Relaxed structures: MgBiO3

One point defect at a time was put into MgBiO3: H interstitial; Li interstitial. The perfect cell has 70 atoms. Its lattice was held, and the atoms relaxed.

MgBiO3 (R-3), relaxed in r2SCAN:
{"group": "R-3", "cell": {"a": 5.568, "c": 15.048}, "sites": [["Bi", "3a", 0, 0, 0], ["Bi", "3b", 0, 0, 0.5], ["Mg", "6c", 0, 0, 0.1986], ["O", "18f", 0.0157, 0.2981, 0.9088]]}

A neutral H interstitial in MgBiO3 (R-3), 70-atom cell, relaxed in r2SCAN:
71
Lattice="-2.784 -8.0367 5.016 5.568 -6.4294 -5.016 8.352 1.6073 5.016" pbc="T T T"
O 7.277 -6.372 -3.733
O 4.913 -7.833 -3.622
O 4.748 -5.036 -3.619
Mg 5.55 -6.432 -2.008
O 6.769 -4.903 -1.461
O 3.544 -3.402 -1.457
O 3.928 -9.689 -1.415
O 3.64 -6.215 -1.365
O 9.263 -6.169 -1.376
O 6.264 -8.169 -1.273
Bi 2.773 -4.773 -0.05
Bi 5.527 -9.66 -0.001
Bi 8.374 -4.797 -0.041
O 7.379 -3.318 1.138
O 4.797 -11.227 1.203
O 1.676 -9.58 1.243
O 10.278 -8.314 1.341
O 1.974 -6.182 1.324
O 7.682 -6.215 1.337
O 4.389 -4.724 1.307
O 1.942 -3.399 1.339
O 7.144 -9.58 1.39
O 9.934 -4.641 1.37
O 4.585 -8.468 1.526
O 4.755 -1.423 1.466
Mg 2.678 -7.943 1.864
Mg 5.599 -12.875 2.003
Mg 8.367 -8.039 1.974
Mg 0.035 -3.208 2.022
Mg 5.539 -3.208 2.013
Mg 11.152 -3.156 1.992
Bi 2.852 -11.272 2.39
Bi 5.556 -6.415 2.423
Bi 11.151 -6.413 2.445
Bi 8.386 -11.281 2.505
Bi -0.004 -6.408 2.516
Bi 2.809 -1.592 2.529
Bi 8.356 -1.567 2.495
Mg 0.033 -9.655 2.918
Mg 2.8 -4.8 2.931
Mg 5.7 -9.605 2.981
Mg 11.118 -9.615 2.95
Mg 8.405 -4.838 2.978
Mg 5.601 -0.002 3.002
O 1.265 -8.15 3.448
O 3.613 -6.583 3.5
O 6.465 -4.578 3.521
O 6.358 -11.42 3.58
O 9.213 -9.361 3.599
O 6.764 -8.012 3.604
O 9.177 -6.567 3.608
O 0.889 -4.524 3.599
O 3.983 -3.303 3.615
O 9.506 -3.272 3.64
O 6.358 -1.774 3.655
O 4.016 -9.747 4.049
H 4.192 -10.325 4.836
Bi -2.735 -8.033 5.004
Bi 2.794 -7.974 5.02
Bi 8.379 -7.993 4.966
Bi 5.607 -3.241 4.983
O 7.522 -6.607 6.326
O 4.864 -4.681 6.33
O 7.615 -9.416 6.351
O 1.93 -6.582 6.423
O 7.229 -3.151 6.366
O 4.434 -7.941 6.513
Mg 5.634 -6.417 7.024
O 6.48 -7.771 8.608
O 6.267 -4.981 8.619
O 3.916 -6.492 8.767

A neutral H interstitial in MgBiO3 (R-3), 70-atom cell, relaxed in PBEsol:
71
Lattice="-2.7855 -8.041 5.0358 5.571 -6.4328 -5.0358 8.3564 1.6082 5.0358" pbc="T T T"
O 7.248 -6.394 -3.688
O 4.857 -7.852 -3.643
O 4.74 -5.023 -3.623
Mg 5.565 -6.431 -2.053
O 6.755 -4.891 -1.464
O 3.566 -3.394 -1.461
O 3.935 -9.683 -1.43
O 6.316 -8.187 -1.353
O 3.643 -6.213 -1.396
O 9.248 -6.175 -1.395
Bi 5.549 -9.655 -0.008
Bi 2.79 -4.776 -0.038
Bi 8.363 -4.788 -0.038
O 7.355 -3.229 1.059
O 4.818 -11.169 1.298
O 1.668 -9.594 1.291
O 7.182 -9.571 1.381
O 10.308 -8.285 1.365
O 1.986 -6.186 1.353
O 7.633 -6.21 1.368
O 4.406 -4.756 1.353
O 9.915 -4.671 1.409
O 1.948 -3.391 1.366
O 4.786 -1.399 1.417
O 4.624 -8.406 1.517
Mg 2.699 -7.954 1.884
Mg 5.599 -12.882 2.024
Mg 8.385 -8.028 2.004
Mg 0.034 -3.208 2.035
Mg 5.551 -3.201 2.02
Mg 11.152 -3.178 2.026
Bi 2.827 -11.279 2.43
Bi 8.391 -11.264 2.481
Bi -0.01 -6.404 2.518
Bi 5.586 -6.42 2.463
Bi 11.171 -6.426 2.465
Bi 2.797 -1.596 2.536
Bi 8.361 -1.583 2.499
Mg 0.03 -9.661 2.929
Mg 2.799 -4.823 2.949
Mg 5.673 -9.634 2.959
Mg 11.136 -9.626 2.953
Mg 8.436 -4.865 3.023
Mg 5.59 0.017 2.998
O 1.319 -8.199 3.518
O 6.497 -4.558 3.506
O 6.378 -11.434 3.587
O 9.216 -9.413 3.597
O 6.765 -8.045 3.6
O 3.583 -6.639 3.569
O 9.181 -6.613 3.616
O 0.881 -4.556 3.611
O 3.978 -3.293 3.608
O 9.506 -3.252 3.636
O 6.358 -1.758 3.63
O 3.978 -9.701 4.086
H 4.189 -10.313 4.891
Bi -2.748 -8.037 5.014
Bi 2.8 -8.002 5.039
Bi 8.375 -8.03 4.994
Bi 5.612 -3.23 4.996
O 7.609 -9.446 6.396
O 1.923 -6.619 6.395
O 7.529 -6.625 6.38
O 4.846 -4.669 6.381
O 7.25 -3.175 6.422
O 4.41 -7.942 6.473
Mg 5.615 -6.423 7.062
O 6.465 -7.799 8.619
O 6.322 -4.975 8.644
O 3.935 -6.463 8.712

A neutral H interstitial in MgBiO3 (R-3), 70-atom cell, relaxed in r2SCAN+D3(BJ)-ATM:
71
Lattice="-2.7775 -8.018 5.0019 5.555 -6.4144 -5.0019 8.3325 1.6036 5.0019" pbc="T T T"
O 4.913 -7.816 -3.601
O 4.74 -5.024 -3.603
Mg 5.529 -6.418 -1.991
O 6.754 -4.899 -1.46
O 3.535 -3.395 -1.455
O 3.92 -9.661 -1.415
O 3.625 -6.207 -1.356
O 9.244 -6.157 -1.374
O 6.259 -8.136 -1.242
Bi 2.761 -4.762 -0.05
Bi 5.512 -9.638 0.003
Bi 8.355 -4.787 -0.047
O 7.361 -3.313 1.134
O 4.771 -11.223 1.167
O 1.678 -9.559 1.239
O 10.252 -8.3 1.332
O 1.963 -6.168 1.322
O 7.676 -6.203 1.333
O 4.379 -4.709 1.299
O 1.93 -3.385 1.329
O 1.723 0.058 1.261
O 7.126 -9.561 1.394
O 9.914 -4.622 1.36
O 4.569 -8.463 1.535
O 4.745 -1.417 1.462
Mg 2.671 -7.923 1.858
Mg 5.588 -12.844 1.988
Mg 8.349 -8.025 1.965
Mg 0.031 -3.208 2.015
Mg 5.525 -3.198 2.005
Mg 11.129 -3.143 1.98
Bi 2.853 -11.241 2.384
Bi 5.544 -6.399 2.401
Bi 11.123 -6.395 2.428
Bi 8.369 -11.259 2.503
Bi -0.004 -6.392 2.523
Bi 2.796 -1.586 2.52
Bi 8.339 -1.563 2.487
Mg 0.033 -9.635 2.913
Mg 11.092 -9.588 2.945
Mg 2.795 -4.788 2.924
Mg 5.694 -9.572 2.988
Mg 8.381 -4.826 2.966
Mg 5.59 -0.008 3
O 1.265 -8.139 3.439
O 3.608 -6.566 3.487
O 6.445 -4.574 3.507
O 6.336 -11.391 3.565
O 9.19 -9.336 3.589
O 6.746 -7.98 3.598
O 9.164 -6.543 3.601
O 0.894 -4.502 3.588
O 3.974 -3.296 3.604
O 9.476 -3.264 3.629
O 6.347 -1.772 3.65
O 4.012 -9.726 4.05
H 4.186 -10.308 4.837
Bi -2.729 -8.015 4.993
Bi 2.792 -7.956 5.006
Bi 8.364 -7.967 4.951
Bi 5.594 -3.24 4.967
O 7.597 -9.391 6.327
O 7.51 -6.584 6.311
O 4.842 -4.679 6.297
O 7.208 -3.149 6.348
O 1.925 -6.559 6.393
O 4.421 -7.912 6.5
Mg 5.626 -6.398 6.998
O 6.465 -7.754 8.583
O 6.237 -4.972 8.588
O 3.892 -6.485 8.765

A neutral Li interstitial in MgBiO3 (R-3), 70-atom cell, relaxed in r2SCAN:
{"group": "R3", "cell": {"a": 14.732, "c": 15.048}, "sites": [["Bi", "3a", 0, 0, 0.1069], ["Bi", "3a", 0, 0, 0.5707], ["Bi", "9b", 0.0444, 0.2333, 0.7391], ["Bi", "9b", 0.0456, 0.2435, 0.2403], ["Bi", "9b", 0.1473, 0.7052, 0.5673], ["Bi", "9b", 0.1507, 0.7218, 0.0725], ["Li", "3a", 0, 0, 0.9234], ["Mg", "3a", 0, 0, 0.3727], ["Mg", "3a", 0, 0, 0.76], ["Mg", "9b", 0.0417, 0.2268, 0.0365], ["Mg", "9b", 0.0547, 0.2442, 0.4427], ["Mg", "9b", 0.1276, 0.7098, 0.3558], ["Mg", "9b", 0.142, 0.7153, 0.7639], ["O", "9b", 0.0044, 0.7029, 0.8027], ["O", "9b", 0.0186, 0.5643, 0.3187], ["O", "9b", 0.0193, 0.3496, 0.007], ["O", "9b", 0.0474, 0.9224, 0.4784], ["O", "9b", 0.0479, 0.9188, 0.8363], ["O", "9b", 0.0556, 0.5566, 0.001], ["O", "9b", 0.0589, 0.5808, 0.6593], ["O", "9b", 0.0719, 0.8975, 0.1465], ["O", "9b", 0.1258, 0.0639, 0.667], ["O", "9b", 0.1343, 0.3814, 0.1638], ["O", "9b", 0.1384, 0.3942, 0.8084], ["O", "9b", 0.1409, 0.0634, 0.0023], ["O", "9b", 0.1445, 0.0401, 0.3238], ["O", "9b", 0.1585, 0.391, 0.484]]}

A neutral Li interstitial in MgBiO3 (R-3), 70-atom cell, relaxed in PBEsol:
{"group": "R3", "cell": {"a": 14.739, "c": 15.107}, "sites": [["Bi", "3a", 0, 0, 0.4316], ["Bi", "3a", 0, 0, 0.9006], ["Bi", "9b", 0.0468, 0.8125, 0.0944], ["Bi", "9b", 0.0493, 0.8112, 0.5953], ["Bi", "9b", 0.1382, 0.4242, 0.4271], ["Bi", "9b", 0.1436, 0.43, 0.9264], ["Li", "3a", 0, 0, 0.081], ["Mg", "3a", 0, 0, 0.2449], ["Mg", "3a", 0, 0, 0.6281], ["Mg", "9b", 0.0471, 0.8066, 0.8974], ["Mg", "9b", 0.0473, 0.8066, 0.2945], ["Mg", "9b", 0.1433, 0.4274, 0.2298], ["Mg", "9b", 0.1462, 0.434, 0.6264], ["O", "9b", 0.0007, 0.3202, 0.6675], ["O", "9b", 0.0019, 0.6896, 0.1891], ["O", "9b", 0.0341, 0.1455, 0.6715], ["O", "9b", 0.0349, 0.4623, 0.1846], ["O", "9b", 0.0504, 0.1263, 0.3372], ["O", "9b", 0.0509, 0.4926, 0.853], ["O", "9b", 0.058, 0.1424, 0.0038], ["O", "9b", 0.0658, 0.4758, 0.5236], ["O", "9b", 0.1257, 0.0791, 0.5223], ["O", "9b", 0.1267, 0.7665, 0.0017], ["O", "9b", 0.1343, 0.0999, 0.1784], ["O", "9b", 0.1418, 0.7456, 0.6683], ["O", "9b", 0.162, 0.7788, 0.3342], ["O", "9b", 0.1653, 0.1001, 0.8494]]}

A neutral Li interstitial in MgBiO3 (R-3), 70-atom cell, relaxed in r2SCAN+D3(BJ)-ATM (doubtful: this method may have relaxed the cell to another structure than the given one):
{"group": "R3", "cell": {"a": 14.697, "c": 15.006}, "sites": [["Bi", "3a", 0, 0, 0.3161], ["Bi", "3a", 0, 0, 0.8601], ["Bi", "9b", 0.0369, 0.8145, 0.5306], ["Bi", "9b", 0.0538, 0.8202, 0.0276], ["Bi", "9b", 0.1355, 0.4249, 0.8546], ["Bi", "9b", 0.1456, 0.4381, 0.3576], ["Li", "3a", 0, 0, 0.501], ["Mg", "3a", 0, 0, 0.0619], ["Mg", "3a", 0, 0, 0.6676], ["Mg", "9b", 0.0414, 0.7901, 0.7484], ["Mg", "9b", 0.0498, 0.8086, 0.3327], ["Mg", "9b", 0.1399, 0.4181, 0.644], ["Mg", "9b", 0.1504, 0.442, 0.0623], ["O", "9b", 0.0078, 0.3086, 0.0817], ["O", "9b", 0.0363, 0.6683, 0.2976], ["O", "9b", 0.0464, 0.1402, 0.1219], ["O", "9b", 0.055, 0.4696, 0.5793], ["O", "9b", 0.06, 0.4869, 0.2698], ["O", "9b", 0.0609, 0.4699, 0.9537], ["O", "9b", 0.0614, 0.9321, 0.7535], ["O", "9b", 0.0647, 0.139, 0.4245], ["O", "9b", 0.1213, 0.771, 0.4476], ["O", "9b", 0.1266, 0.0764, 0.9602], ["O", "9b", 0.1299, 0.0763, 0.59], ["O", "9b", 0.1434, 0.7532, 0.1081], ["O", "9b", 0.1658, 0.7741, 0.7607], ["O", "9b", 0.1809, 0.1047, 0.285]]}
